Relaxed structures: P4/nmm PbClF(001) on I-42m Cu2CdGeSe4(001)

2 cells of PbClF(001) on 1 of Cu2CdGeSe4(001), with [1-10] along [100]; the film is strained by −0.5% and −0.5% in the plane and +0.8% along its normal. The learned potential PET-MAD placed the film on the substrate, for up to three pairs of terminations. DFT then relaxed up to 6 Å on each side of the interface, with the rest of the substrate held and the rest of the film rigid, and the same atoms of each slab alone.

The interface (4 Cd, 12 Cl, 8 Cu, 12 F, 4 Ge, 12 Pb and 16 Se atoms), relaxed in r2SCAN+rVV10:
68
Lattice="5.754 0 0 0 5.754 0 0 0 56" pbc="T T F"
Cu 2.879 0.012 7.146
Se 4.601 1.435 7.202
Se 1.166 4.33 7.199
Cd 2.874 2.876 8.654
Ge 5.753 5.752 8.728
Se 1.338 1.329 10.215
Se 4.413 4.424 10.215
Cu 2.877 0 11.465
Cu 0 2.877 11.465
Se 4.204 1.55 12.728
Se 1.55 4.204 12.728
Cd 0 0 14.224
Ge 2.877 2.877 14.224
Se 1.55 1.55 15.72
Se 4.204 4.204 15.72
Cu 2.877 0 16.984
Cu 0 2.877 16.984
Se 4.427 1.327 18.247
Se 1.327 4.427 18.247
Ge 0 0 19.743
Cd 2.877 2.877 19.743
Se 1.327 1.327 21.239
Se 4.427 4.427 21.239
Cu 2.878 0.001 22.506
Cu 5.753 2.877 22.489
Se 1.546 4.194 23.747
Se 4.211 1.559 23.754
Ge 2.876 2.876 25.253
Cd 5.752 5.746 25.257
Se 1.656 1.444 26.736
Se 4.027 4.366 26.738
Cu 0.041 3 27.161
Cl 1.28 4.321 29.138
Cl 4.37 1.395 29.165
Pb 1.384 1.417 30.218
Pb 4.252 4.3 30.214
F 2.817 2.861 31.71
F 5.701 2.86 31.704
F 2.816 5.731 31.71
F 5.7 5.732 31.707
Pb 4.258 1.421 33.185
Pb 1.379 4.294 33.195
Cl 1.381 1.418 34.249
Cl 4.258 4.295 34.249
Cl 4.259 1.419 36.405
Cl 1.381 4.296 36.405
Pb 1.381 1.42 37.463
Pb 4.258 4.297 37.463
F 2.821 2.859 38.954
F 5.697 2.858 38.954
F 2.82 5.735 38.954
F 5.698 5.736 38.954
Pb 4.26 1.423 40.444
Pb 1.383 4.3 40.444
Cl 1.381 1.418 41.501
Cl 4.258 4.295 41.501
Cl 4.259 1.419 43.657
Cl 1.381 4.296 43.657
Pb 1.38 1.423 44.735
Pb 4.257 4.3 44.735
F 2.824 2.862 46.234
F 5.699 2.862 46.227
F 2.822 5.739 46.227
F 5.701 5.739 46.234
Pb 4.258 1.426 47.732
Pb 1.381 4.303 47.732
Cl 1.393 1.421 48.835
Cl 4.27 4.298 48.835

The strained slab of P4/nmm PbClF(001) alone (12 Cl, 12 F and 12 Pb atoms), relaxed in r2SCAN+rVV10:
36
Lattice="5.754 0 0 0 5.754 0 0 0 33.6" pbc="T T F"
Cl 4.255 1.419 6.966
Cl 1.38 4.294 6.963
Pb 1.374 1.418 8.054
Pb 4.251 4.295 8.054
F 2.814 2.856 9.539
F 5.691 2.856 9.54
F 2.814 5.732 9.541
F 5.691 5.733 9.54
Pb 4.251 1.419 11.028
Pb 1.376 4.293 11.028
Cl 1.376 1.417 12.091
Cl 4.253 4.294 12.091
Cl 4.253 1.418 14.247
Cl 1.376 4.295 14.247
Pb 1.375 1.419 15.304
Pb 4.252 4.296 15.304
F 2.815 2.857 16.796
F 5.692 2.856 16.795
F 2.814 5.733 16.795
F 5.692 5.734 16.796
Pb 4.254 1.421 18.286
Pb 1.377 4.298 18.286
Cl 1.376 1.417 19.343
Cl 4.253 4.294 19.343
Cl 4.253 1.418 21.499
Cl 1.376 4.295 21.499
Pb 1.375 1.421 22.576
Pb 4.252 4.298 22.576
F 2.819 2.86 24.076
F 5.693 2.861 24.069
F 2.816 5.738 24.069
F 5.696 5.737 24.076
Pb 4.253 1.424 25.574
Pb 1.376 4.301 25.574
Cl 1.387 1.42 26.677
Cl 4.264 4.297 26.677
